Relaxed structures: amorphous SiO2/HfO2 with an oxide layer of 75% W and 25% Ti

Each slab has the added oxide between SiO2 below and HfO2 above. Learned potentials melted, quenched and relaxed it. DFT then relaxed only its middle, for up to 12 steps.

A slab (Hf24O118Si24Ti2W6), relaxed in r2SCAN:
174
Lattice="10.5 0 0 0 10.5 0 0 0 30" pbc="T T F"
O 1.498 8.148 5.067
O 4.139 8.991 5.197
O 9.318 9.075 5.169
O 6.758 9.815 5.437
O 3.448 6.298 5.487
Si 2.994 7.885 5.67
Si 0.307 8.926 5.859
O 0.81 10.486 5.962
Si 5.265 9.789 6.123
Si 8.231 9.89 6.095
O 5.073 0.924 6.298
O 8.931 0.849 6.487
O 4.364 3.748 6.528
O 0.397 2.699 6.74
Si 3.603 5.219 6.748
Si 0.012 1.104 6.85
Si 4.455 2.186 7.135
O 2.082 4.79 7.179
O 2.952 1.601 7.333
O 2.825 8.132 7.278
O 10.45 8.149 7.277
O 5.263 8.869 7.501
O 8.076 9.159 7.528
Si 1.056 3.74 7.848
O 4.382 6.175 7.856
O 8.307 6.559 7.948
Si 4.171 7.804 8.137
Si 9.045 8.014 8.106
O 0.596 0.721 8.348
O 5.297 2.321 8.534
O 6.665 4.502 8.649
Si 2.056 1.378 8.666
O 10.365 4.466 8.655
O 1.818 2.935 9.063
Si 7.544 5.815 9.173
Si 6.081 3.239 9.578
O 4.313 8.028 9.722
O 9.349 8.319 9.675
O 2.678 0.456 9.787
O 6.63 6.975 9.818
Si 9.992 4.472 10.222
O 6.352 9.691 10.226
O 6.927 1.926 10.256
O 8.614 5.339 10.305
Si 5.761 8.166 10.467
O 9.665 2.947 10.59
O 5.221 3.799 10.811
O 9.138 0.24 10.915
Si 6.174 0.612 10.973
O 0.685 5.054 11.144
Si 9.426 9.168 11.062
Si 3.087 0.243 11.329
O 4.607 0.813 11.29
O 3.063 9.161 11.646
Ti 8.749 1.925 11.725
O 0.42 8.907 11.714
O 3.102 4.336 12.145
O 5.794 7.941 12.067
O 8.32 8.648 12.112
Si 1.79 5.263 12.314
O 2.064 0.91 12.386
Si 4.665 3.926 12.355
O 2.09 6.861 12.367
Si 1.828 8.444 12.404
O 6.864 0.761 12.475
O 7.774 3.235 12.586
Si 7.184 7.883 12.94
O 10.042 1.757 13.017
O 4.953 2.542 13.235
O 5.468 5.028 13.168
O 7.811 6.433 13.159
W 0.663 0.499 13.718
Si 5.914 1.335 13.739
O 1.149 4.859 13.742
Hf 7.338 4.694 13.807
O 1.792 9.17 13.89
O 5.048 0.042 14.187
O 9.815 9.904 14.293
O 6.802 8.55 14.394
O 9.203 4.509 14.755
O 6.861 1.67 15.034
O 1.174 1.303 15.1
O 4.191 8.289 15.147
Si 5.492 9.256 15.092
W 0.123 5.508 15.165
O 1.808 6.869 15.326
O 9.725 7.129 15.305
O 6.811 5.003 15.774
W 2.43 8.424 15.876
Ti 9.513 8.88 15.952
O 3.035 10.408 16.328
O 8.511 0.169 16.442
O 0.735 9.101 16.375
O 0.596 4.816 16.642
O 5.928 9.731 16.599
W 7.087 1.06 16.895
O 5.149 1.747 16.863
O 2.303 2.459 17.198
W 6.365 5.432 17.438
W 3.546 1.231 17.457
O 5.719 7.101 17.547
O 8.725 8.444 17.524
O 2.814 8.056 17.562
O 7.822 2.489 17.713
O 5.155 4.336 17.856
O 6.805 0.209 18.672
O 7.715 5.159 18.718
Hf 5.577 8.809 18.823
O 3.734 10.269 18.842
O 2.97 5.076 18.922
O 0.159 2.169 18.966
O 3.739 2.227 19.13
O 0.433 7.405 19.109
Hf 1.942 3.386 19.204
Hf 9.093 3.407 19.241
O 0.183 4.617 19.183
O 0.392 9.88 19.214
Hf 9.27 8.541 19.434
Hf 2.11 8.559 19.515
O 4.153 7.738 19.743
O 7.105 7.869 19.713
Hf 0.195 0.836 20.546
O 8.76 1.93 20.55
Hf 3.665 5.89 20.532
Hf 0.389 5.987 20.618
Hf 7.051 0.788 20.695
Hf 3.802 0.9 20.682
Hf 7.411 6.05 20.675
O 1.936 1.911 20.766
O 5.573 5.225 20.902
O 9.179 7.1 20.894
O 5.505 9.846 20.902
O 5.55 1.944 20.96
O 8.86 4.561 21.013
O 2.046 7.144 20.963
O 8.944 9.914 20.988
O 1.999 4.553 21.123
O 2.165 9.886 21.072
O 0.265 0.522 22.731
O 3.75 0.514 22.726
O 7.27 0.516 22.731
O 0.267 5.771 22.726
O 3.766 5.767 22.729
O 7.248 5.77 22.731
O 0.26 3.248 22.929
O 3.759 3.238 22.912
O 7.255 3.244 22.919
O 0.265 8.494 22.918
O 3.763 8.49 22.92
O 7.266 8.494 22.928
Hf 2.013 4.361 23.21
Hf 5.505 4.363 23.214
Hf 9.007 4.359 23.211
Hf 2.014 9.611 23.212
Hf 5.513 9.605 23.21
Hf 9.017 9.613 23.217
Hf 0.261 1.775 24.315
Hf 3.757 1.774 24.307
Hf 7.258 1.777 24.309
Hf 0.265 7.027 24.309
Hf 3.762 7.023 24.313
Hf 7.261 7.023 24.315
O 2.009 0.483 24.687
O 5.507 0.483 24.673
O 9.015 0.485 24.689
O 2.014 2.925 24.738
O 5.505 2.924 24.738
O 9.003 2.924 24.737
O 2.014 5.734 24.681
O 5.507 5.731 24.692
O 9.01 5.734 24.677
O 2.012 8.176 24.739
O 5.512 8.173 24.74
O 9.017 8.173 24.741

A slab (Hf24O118Si24Ti2W6), relaxed in r2SCAN:
174
Lattice="10.5 0 0 0 10.5 0 0 0 30" pbc="T T F"
O 9.98 6.447 5.077
O 8.835 9.25 5.098
O 1.002 4.284 5.423
O 8.344 1.584 5.505
Si 9.176 7.733 5.716
O 3.7 4.014 5.841
O 8.813 4.104 5.819
O 4.013 0.08 5.879
O 2.123 1.965 5.944
Si 10.143 5.045 5.918
O 7.734 7.048 5.908
O 5.351 8.254 5.872
Si 8.335 0.041 6.027
O 6.27 3.27 6.089
Si 2.203 3.553 6.249
Si 7.845 2.907 6.34
O 1.362 9.98 6.303
O 6.756 10.362 6.366
Si 2.582 0.539 6.531
O 5.545 5.747 6.459
Si 5.262 9.753 6.495
Si 6.294 7.138 6.589
Si 5.084 4.227 6.657
O 10.095 8.07 7.012
O 9.394 0.018 7.282
Si 0.196 9.522 7.368
O 10.331 5.324 7.52
O 1.98 3.914 7.837
O 7.871 2.614 7.955
O 2.798 0.661 8.13
O 6.611 7.559 8.136
O 4.989 9.603 8.082
O 4.756 4.007 8.227
Si 0.583 4.335 8.567
O 10.26 2.956 8.739
O 0.914 9.46 8.816
Si 5.548 8.415 9.08
Si 8.756 2.833 9.327
Si 1.948 0.082 9.365
O 4.402 7.4 9.638
Si 4.429 3.814 9.769
O 0.662 5.123 9.961
O 1.057 1.183 10.12
O 3.803 2.356 10.098
O 3.417 5.016 10.204
O 8.518 1.564 10.3
O 8.758 4.142 10.356
O 6.19 9.071 10.409
O 3.103 10.247 10.469
O 5.786 3.997 10.651
Si 3.854 6.445 10.835
Si 3.717 1.123 11.133
Si 10.17 4.574 11.134
O 2.591 7.201 11.533
O 5.191 0.731 11.64
Si 0.894 1.692 11.637
O 0.385 3.197 11.665
Si 6.186 9.931 11.777
Si 8.612 1.15 11.877
O 4.954 6.078 11.987
O 7.723 10.317 12.052
O 2.486 1.581 12.222
Si 5.58 4.565 12.178
O 10.171 0.847 12.296
O 10.138 5.541 12.391
O 7.955 2.248 12.836
O 4.543 3.515 12.862
Si 2.042 7.853 12.878
O 0.622 8.716 12.856
O 6.962 4.658 12.997
O 5.659 9.167 13.114
O 3.071 8.966 13.481
O 2.012 4.184 13.656
Si 7.761 3.504 13.841
Ti 3.157 2.904 13.929
O 1.559 6.88 14.083
O 4.169 0.773 14.284
Hf 0.311 5.084 14.276
O 9.191 3.953 14.382
W 4.456 9.585 14.54
W 0.011 8.327 14.617
O 1.433 1.815 14.746
O 9.036 9.516 14.86
O 6.804 3.088 15.081
O 9.812 6.768 15.122
O 4.493 7.56 15.248
O 3.886 3.325 15.538
O 6.159 9.788 15.606
O 1.011 8.897 15.861
O 0.78 4.122 16.153
Ti 5.512 3.217 16.323
W 7.796 9.437 16.254
O 3.599 9.581 16.302
W 0.914 2.339 16.361
O 7.887 7.791 16.659
O 9.87 1.581 16.88
W 3.82 7.811 16.92
O 2.542 6.598 17.104
O 5.645 1.737 17.234
O 2.255 1.755 17.364
O 5.793 4.758 17.462
O 5.446 7.364 17.691
O 8.143 10.317 17.755
W 6.071 5.934 18.811
O 3.352 8.319 18.771
O 7.82 5.02 18.877
O 0.606 0.098 19.038
Hf 9.374 1.241 19.02
O 0.449 2.628 19.049
O 0.46 5.332 19.029
O 7.55 2.238 19.131
O 0.389 7.804 19.12
O 3.933 0.284 19.172
Hf 5.551 1.512 19.227
O 3.962 2.86 19.169
O 7.399 7.371 19.238
O 4.19 5.787 19.279
Hf 2.115 6.594 19.299
Hf 2.226 1.33 19.427
Hf 9.31 6.418 19.516
O 6.04 10.29 20.242
O 9.021 10.198 20.368
O 6.01 5.056 20.528
Hf 0.452 9.231 20.543
Hf 3.955 9.223 20.533
Hf 7.656 3.683 20.569
Hf 0.527 3.919 20.577
Hf 4.04 4.132 20.643
Hf 7.383 8.909 20.639
O 2.253 5.103 20.729
O 9.265 5.027 20.944
O 2.216 10.316 20.907
O 9.315 2.458 21.001
O 5.762 2.607 21.035
O 2.263 7.788 21.002
O 2.204 2.591 21.06
O 9.236 7.759 21.079
O 5.593 7.903 21.076
O 0.477 3.706 22.697
O 3.976 3.704 22.701
O 7.48 3.709 22.703
O 0.482 8.955 22.71
O 3.991 8.958 22.708
O 7.486 8.96 22.713
O 0.482 1.181 22.892
O 3.982 1.182 22.898
O 7.482 1.185 22.904
O 0.482 6.434 22.896
O 3.982 6.435 22.895
O 7.482 6.435 22.903
Hf 2.231 2.3 23.182
Hf 5.731 2.3 23.189
Hf 9.233 2.3 23.185
Hf 2.233 7.551 23.19
Hf 5.734 7.552 23.195
Hf 9.234 7.554 23.195
Hf 0.48 4.964 24.28
Hf 3.978 4.965 24.282
Hf 7.481 4.965 24.287
Hf 0.484 10.218 24.288
Hf 3.983 10.216 24.29
Hf 7.484 10.218 24.294
O 2.23 0.868 24.713
O 5.73 0.868 24.718
O 9.237 0.869 24.715
O 2.229 3.675 24.651
O 5.729 3.675 24.656
O 9.231 3.676 24.654
O 2.231 6.114 24.711
O 5.728 6.114 24.718
O 9.233 6.115 24.715
O 2.236 8.926 24.659
O 5.734 8.928 24.664
O 9.234 8.927 24.667

A slab (Hf24O118Si24Ti2W6), relaxed in r2SCAN:
174
Lattice="10.5 0 0 0 10.5 0 0 0 30" pbc="T T F"
O 6.786 10.088 5.117
O 1.712 0.873 5.246
O 9.535 0.22 5.323
O 4.285 0.281 5.311
O 4.627 8.132 5.377
O 4.343 5.45 5.624
O 7.779 2.079 5.677
O 3.583 2.873 5.669
O 2.183 6.984 5.692
Si 5.308 9.598 5.728
Si 8.001 0.454 5.855
Si 3.167 1.306 5.878
O 9.868 6.897 6.002
Si 0.483 0.132 6.057
Si 3.774 6.914 6.088
O 8.024 4.979 6.268
O 0.832 9.074 6.331
Si 4.42 4.039 6.452
Si 0.841 7.464 6.48
Si 7.532 3.424 6.601
O 5.934 3.531 6.659
Si 8.569 6.41 6.891
O 7.524 7.674 7.133
O 5.565 9.463 7.325
O 7.997 10.326 7.385
O 0.487 0.898 7.504
O 3.092 1.121 7.484
O 3.866 6.94 7.733
Si 7.041 9.083 7.887
O 8.294 2.97 7.952
O 3.903 4.361 7.966
O 1.005 6.893 8.004
Si 1.804 0.98 8.449
O 9.058 6.115 8.402
Si 3.947 5.738 8.839
Si 10.297 6.849 9.136
O 1.721 2.342 9.312
O 5.448 5.928 9.448
O 7.151 9.056 9.482
O 1.842 10.202 9.461
Si 8.311 3.054 9.585
O 9.664 8.234 9.766
O 7.562 4.409 10.047
O 2.878 5.619 10.006
O 9.805 2.865 10.174
O 7.449 1.911 10.349
O 0.295 5.931 10.336
Si 6.644 5.655 10.479
Si 8.196 8.35 10.501
Si 0.821 2.52 10.642
O 7.651 6.868 10.722
Si 1.649 5.384 11.012
Si 1.81 10.186 11.1
O 1.337 3.853 11.421
O 0.974 1.088 11.451
O 3.375 10.014 11.523
O 5.84 0.486 11.625
Si 6.815 1.725 11.819
O 1.108 8.905 11.822
O 5.961 5.452 11.933
O 8.134 9.09 11.962
O 1.961 6.33 12.287
O 3.159 2.361 12.391
O 5.882 2.936 12.393
Si 4.721 10.129 12.402
O 5.552 8.742 12.697
O 7.979 1.566 12.991
Si 6.318 4.358 13.026
O 9.733 7.323 13.051
W 0.901 7.582 13.239
O 7.868 4.166 13.444
W 7.273 8.662 13.626
O 4.287 0.42 13.748
W 3.142 1.93 14.037
O 7.121 7.041 14.103
O 5.451 4.767 14.369
O 1.761 0.912 14.531
W 8.53 2.663 14.475
O 1.289 8.827 14.494
O 2.357 3.616 14.629
O 1.083 6.252 14.666
O 6.314 9.691 14.82
O 9.967 3.716 14.925
O 8.688 9.205 14.892
O 9.381 1.15 15.293
Ti 1.057 4.602 15.329
O 4.413 2.31 15.455
O 7.278 2.74 15.621
W 5.448 5.437 16.079
O 3.773 9.515 16.114
Hf 1.939 9.88 16.073
Si 8.811 10.337 16.055
O 5.093 7.152 16.222
Hf 5.646 9.426 16.629
O 7.49 0.237 16.937
O 4.234 4.492 16.952
O 6.929 5.045 16.974
Ti 4.217 2.274 17.192
O 1.283 4.587 17.152
O 1.575 8.308 17.248
O 9.932 9.938 17.239
O 2.417 1.215 17.255
O 7.193 8.13 17.481
O 5.21 0.835 17.561
O 8.289 2.815 18.731
O 5.777 2.971 18.658
Hf 6.957 1.148 18.842
O 5.567 9.292 18.802
O 3.258 2.885 18.885
Hf 2.005 4.614 18.934
O 3.209 6.324 18.862
O 8.323 6.333 18.893
Si 9.7 9.799 18.891
Hf 7.123 4.58 19.028
O 5.89 6.403 19.009
Hf 1.854 7.884 19.062
Hf 1.887 1.269 19.188
O 2.668 9.824 19.225
O 8.123 9.804 19.249
W 6.937 7.966 19.254
O 10.424 0.659 19.479
O 10.387 8.458 19.531
O 0.828 3.055 19.713
O 0.814 6.067 19.72
O 5.49 0.989 20.317
Hf 9.446 2.619 20.379
Hf 9.524 6.487 20.416
Hf 4.316 9.777 20.442
Hf 4.577 2.872 20.468
Hf 4.447 6.295 20.485
O 5.771 4.55 20.628
O 8.609 4.549 20.724
O 8.054 1.329 20.835
O 8.085 7.862 20.835
O 5.587 8.079 20.772
O 3.032 1.194 20.894
O 3.168 4.565 20.866
O 3.051 7.978 20.896
O 4.223 2.827 22.544
O 9.474 2.823 22.54
O 4.224 6.326 22.543
O 9.473 6.322 22.541
O 4.223 9.824 22.543
O 9.472 9.822 22.541
O 1.695 2.823 22.739
O 6.946 2.822 22.738
O 1.695 6.325 22.738
O 6.944 6.323 22.736
O 1.695 9.825 22.739
O 6.944 9.823 22.736
Hf 2.807 1.074 23.027
Hf 8.057 1.073 23.023
Hf 2.808 4.576 23.027
Hf 8.058 4.573 23.023
Hf 2.809 8.075 23.026
Hf 8.057 8.074 23.024
Hf 0.22 2.822 24.127
Hf 5.472 2.823 24.128
Hf 0.22 6.322 24.126
Hf 5.471 6.322 24.127
Hf 0.222 9.822 24.128
Hf 5.472 9.822 24.128
O 4.174 1.076 24.501
O 6.616 1.073 24.549
O 9.423 1.076 24.498
O 1.365 4.573 24.549
O 4.174 4.58 24.503
O 6.616 4.572 24.549
O 9.424 4.575 24.499
O 4.175 8.076 24.502
O 6.617 8.072 24.547
O 9.424 8.074 24.499
O 1.366 1.072 24.551
O 1.366 8.073 24.551

A slab (Hf24O118Si24Ti2W6), relaxed in r2SCAN:
174
Lattice="10.5 0 0 0 10.5 0 0 0 30" pbc="T T F"
O 10.209 9.089 5.197
O 7.659 10.104 5.187
O 9.969 1.146 5.284
O 5.818 1.536 5.302
O 5.078 9.391 5.262
O 4.571 6.675 5.378
O 2.568 8.235 5.397
O 1.618 2.688 5.547
O 4.926 4.071 5.749
Si 9.177 10.267 5.717
Si 6.171 0 5.763
O 2.42 5.132 5.788
O 7.561 3.459 5.937
Si 4.148 8.184 5.851
Si 1.2 8.951 5.911
O 1.77 10.483 5.923
Si 0.911 1.338 6.053
Si 6.017 2.934 6.141
Si 4.015 5.354 6.166
Si 1.333 4.062 6.382
O 10.188 4.301 6.389
Si 8.727 3.839 7.026
O 0.701 8.116 7.215
O 6.209 0.022 7.393
O 9.097 10.41 7.357
O 4.386 8.223 7.474
O 0.667 1.459 7.653
O 5.759 2.565 7.712
O 4.184 5.686 7.775
O 1.819 3.884 7.904
O 8.077 5.046 7.887
O 8.884 2.545 7.999
Si 9.695 1.157 8.243
Si 5.887 1.155 8.503
Si 4.749 7.035 8.534
O 6.361 6.863 8.744
O 1.353 6.188 8.812
Si 0.97 7.788 8.75
O 4.473 0.425 9.123
O 2.229 8.895 9.079
Si 7.337 5.669 9.174
Si 2.186 4.769 9.348
O 3.425 3.567 9.676
Si 3.121 10.163 9.718
O 9.753 0.83 9.799
O 2.137 0.99 9.762
O 6.856 1.288 9.765
O 10.364 8.191 9.855
O 4.365 7.472 9.996
O 6.455 4.63 10.078
O 8.514 6.234 10.098
Si 2.55 2.422 10.394
O 1.24 3.541 10.505
O 2.704 5.758 10.711
O 3.383 9.504 11.207
Si 9.728 0.752 11.408
Si 6.886 1.324 11.389
W 3.125 7.472 11.41
Si 10.467 8.354 11.483
Si 6.429 4.381 11.693
O 9.887 4.823 11.749
Si 8.798 6.011 11.665
O 8.213 0.597 11.898
O 2.921 1.954 11.91
O 6.924 2.846 11.897
O 10.478 9.911 11.886
O 5.638 0.482 11.99
Si 0.393 3.622 11.961
O 1.387 7.762 11.988
O 10.341 2.108 12.054
O 9.343 7.436 12.199
O 7.478 5.429 12.38
O 5.065 4.542 12.506
O 3.946 7.138 12.835
W 4.102 0.908 12.946
O 1.267 3.961 13.237
O 6.504 8.225 13.925
O 4.652 2.184 13.97
O 3.446 10.234 14.01
Ti 4.906 4.405 14.347
Si 1.67 4.011 14.804
O 3.252 4.171 14.958
O 5.198 6.043 15.018
O 6.307 3.655 15.323
O 8.774 2.923 15.549
O 1.109 5.426 15.473
W 6.209 7.559 15.482
O 1.126 2.727 15.582
O 6.507 1.043 15.747
O 7.605 6.62 16.222
O 7.344 9.053 16.346
W 7.253 2.587 16.402
O 10.06 7.54 16.395
O 4.886 8.37 16.64
O 4.009 0.781 17.043
W 0.667 6.317 17.026
Hf 10.35 2.534 17.064
O 8.932 1.084 17.224
Hf 5.75 10.298 17.183
O 2.065 7.399 17.321
O 10.123 4.494 17.367
Hf 8.391 7.984 17.691
O 7.284 3.798 17.802
O 3.465 3.308 18.043
O 6.683 1.466 18.338
O 1.221 2.073 18.523
O 1.696 5.436 18.626
O 4.253 6.144 18.624
O 9.932 6.546 18.625
O 7.213 9.489 18.707
O 9.658 9.489 18.654
Hf 3.128 1.044 18.764
O 7.391 6.379 18.782
O 2.044 9.701 18.776
Hf 3.401 8.143 18.867
Ti 8.559 0.572 18.962
Hf 8.72 4.709 18.97
O 4.595 9.836 19.057
O 9.19 2.609 19.157
W 3.34 4.611 19.171
O 4.474 1.781 20.089
Hf 6.204 2.51 20.137
O 4.957 4.322 20.168
Hf 6.065 6.152 20.246
Hf 0.58 9.608 20.236
Hf 0.397 2.449 20.372
O 10.211 4.497 20.427
Hf 0.626 6.308 20.381
O 4.838 7.772 20.385
Hf 6.146 9.38 20.396
O 9.845 0.681 20.481
O 2.233 7.688 20.49
O 7.239 0.774 20.72
O 2.335 4.212 20.701
O 7.426 4.416 20.659
O 1.905 0.888 20.755
O 7.284 7.842 20.85
O 10.171 7.915 20.809
O 0.981 2.589 22.396
O 6.232 2.592 22.4
O 0.986 6.092 22.398
O 6.235 6.09 22.399
O 0.984 9.594 22.399
O 6.234 9.593 22.4
O 3.51 2.591 22.598
O 8.76 2.59 22.595
O 3.513 6.09 22.597
O 8.762 6.091 22.593
O 3.512 9.591 22.596
O 8.761 9.591 22.603
Hf 2.399 0.84 22.881
Hf 7.649 0.841 22.885
Hf 2.399 4.341 22.883
Hf 7.648 4.341 22.882
Hf 2.401 7.841 22.882
Hf 7.65 7.84 22.884
Hf 4.984 2.59 23.987
Hf 10.236 2.589 23.983
Hf 4.987 6.089 23.986
Hf 10.235 6.089 23.984
Hf 4.986 9.591 23.985
Hf 10.239 9.59 23.987
O 1.034 0.842 24.356
O 3.841 0.841 24.409
O 6.282 0.842 24.358
O 9.093 0.842 24.411
O 1.031 4.34 24.354
O 3.84 4.341 24.411
O 6.282 4.339 24.356
O 9.091 4.341 24.407
O 1.033 7.842 24.355
O 3.842 7.841 24.408
O 6.283 7.839 24.357
O 9.092 7.838 24.41

A slab (Hf24O118Si24Ti2W6), relaxed in r2SCAN:
174
Lattice="10.5 0 0 0 10.5 0 0 0 31" pbc="T T F"
O 7.376 3.233 5.291
O 6.539 0.26 5.699
Si 7.037 1.801 6.076
O 9.09 5.178 6.191
O 6.461 5.6 6.245
Si 7.638 4.477 6.332
O 8.537 1.467 6.604
O 4.227 7.091 6.705
O 10.352 9.984 6.66
O 5.668 2.308 6.816
O 6.605 8.215 6.763
O 0.634 2.072 6.884
O 10.481 7.232 6.919
Si 6.073 9.755 6.915
Si 5.798 6.813 7.074
O 4.453 9.65 7.052
Si 9.944 0.983 7.19
O 2.06 8.692 7.186
O 3.15 3.108 7.281
O 0.946 4.693 7.293
Si 10.15 5.696 7.316
Si 0.469 8.68 7.436
Si 3.575 8.362 7.522
Si 1.544 3.213 7.622
O 7.687 3.846 7.83
Si 4.573 2.698 7.942
O 6.627 10.364 8.331
O 5.784 6.479 8.681
O 9.738 0.863 8.791
O 9.519 5.755 8.81
O 4.537 1.378 8.898
O 5.279 3.87 8.856
O 0.088 8.867 9.018
O 3.736 7.984 9.111
O 1.504 2.949 9.21
Si 6.876 3.673 9.214
Si 5.978 0.838 9.463
O 6.983 2.123 9.685
Si 10.347 10.266 9.793
Si 4.798 6.972 9.88
Si 8.761 5.777 10.231
O 1.24 0.425 10.28
O 7.507 4.737 10.257
Si 1.434 2.027 10.522
O 8.33 7.322 10.533
O 4.134 5.662 10.573
O 5.783 0.203 10.936
O 9.278 9.878 10.934
O 5.544 7.7 11.144
O 2.88 2.246 11.167
O 9.775 5.349 11.42
O 0.221 7.768 11.544
Si 9.2 8.349 11.457
O 0.251 2.438 11.573
O 1.853 5.585 11.641
Si 3.413 5.49 12.02
Si 0.467 6.251 12.074
Si 5.569 0.329 12.548
Si 3.253 2.49 12.71
Si 5.152 7.803 12.736
O 3.689 4.079 12.801
O 3.885 6.781 12.921
O 8.547 8.41 12.926
O 4.529 1.515 12.951
O 4.946 9.392 13.029
Si 0.243 2.299 13.202
O 7.023 0.57 13.267
O 1.867 2.14 13.56
O 9.7 1.109 13.673
O 0.416 6.327 13.665
O 10.117 3.603 13.915
O 6.222 7.311 13.895
Si 8.245 0.758 14.345
Ti 7.866 7.987 14.526
Hf 10.238 5.162 15.04
O 8.517 6.387 15.037
O 8.374 9.874 15.24
O 7.786 1.914 15.415
O 1.823 4.505 15.354
O 5.008 1.709 15.536
O 4.151 6.04 15.855
O 6.194 4.178 16.045
O 1.001 6.526 16.297
O 6.913 8.193 16.312
Hf 6.189 6.27 16.39
W 6.242 2.405 16.458
W 2.684 5.408 16.608
O 9.986 4.229 17.001
O 1.593 9.263 17.037
O 9.587 8.222 17.223
Hf 7.936 9.513 17.416
O 7.843 5.734 17.453
O 6.883 0.678 17.643
O 3.112 4.056 17.687
O 9.912 0.313 17.908
W 0.524 7.421 17.881
O 5.286 2.525 18.087
O 5.553 6.793 18.131
O 2.101 1.427 18.194
O 7.739 3.097 18.182
O 2.466 6.649 18.172
W 8.813 4.512 18.333
W 1.094 10.42 18.29
O 10.26 6.131 18.788
Ti 2.664 2.977 19.3
O 1.047 8.573 19.268
O 7.563 8.662 19.275
Hf 6.333 1.626 19.497
O 1.927 4.686 19.827
O 9.562 3.624 19.913
O 7.874 5.513 19.935
Hf 6.433 6.947 19.888
O 5.051 0.09 19.992
O 0.902 0.123 20.194
O 8.179 0.738 20.168
Hf 3.018 6.409 20.188
O 4.846 5.546 20.256
O 4.064 2.745 20.377
O 4.306 8.121 20.433
O 1.405 2.469 20.62
Hf 9.986 1.591 20.697
O 6.66 3.011 20.995
O 9.598 8.225 21.32
O 1.92 7.391 21.431
Hf 8.08 9.473 21.363
Hf 0.847 9.009 21.541
W 4.806 9.565 21.463
Hf 4.945 4.124 21.618
Hf 0.99 4.201 21.632
Hf 8.284 4.288 21.592
O 6.415 8.236 21.574
O 2.981 5.026 22.049
O 3.153 10.162 21.973
O 6.318 0.117 22.106
O 9.846 0.124 22.114
O 6.538 5.322 22.145
O 9.959 5.416 22.06
O 9.828 2.84 22.182
O 1.196 4.127 23.722
O 4.69 4.128 23.72
O 8.193 4.132 23.716
O 1.191 9.378 23.718
O 4.699 9.379 23.716
O 8.19 9.38 23.719
O 1.192 1.403 23.918
O 4.696 1.403 23.912
O 8.194 1.408 23.903
O 1.196 6.653 23.914
O 4.693 6.655 23.91
O 8.193 6.656 23.911
Hf 2.943 0.291 24.201
Hf 6.446 0.288 24.201
Hf 9.941 0.29 24.202
Hf 2.944 5.538 24.206
Hf 6.442 5.54 24.201
Hf 9.943 5.542 24.201
Hf 1.193 2.876 25.306
Hf 4.695 2.873 25.303
Hf 8.193 2.874 25.298
Hf 1.194 8.124 25.302
Hf 4.695 8.124 25.301
Hf 8.192 8.125 25.302
O 2.945 1.725 25.729
O 6.448 1.723 25.726
O 9.938 1.726 25.729
O 2.943 4.166 25.68
O 6.442 4.165 25.671
O 9.942 4.168 25.673
O 2.945 6.977 25.729
O 6.442 6.974 25.728
O 9.943 6.976 25.727
O 2.944 9.417 25.67
O 6.443 9.417 25.677
O 9.938 9.418 25.674
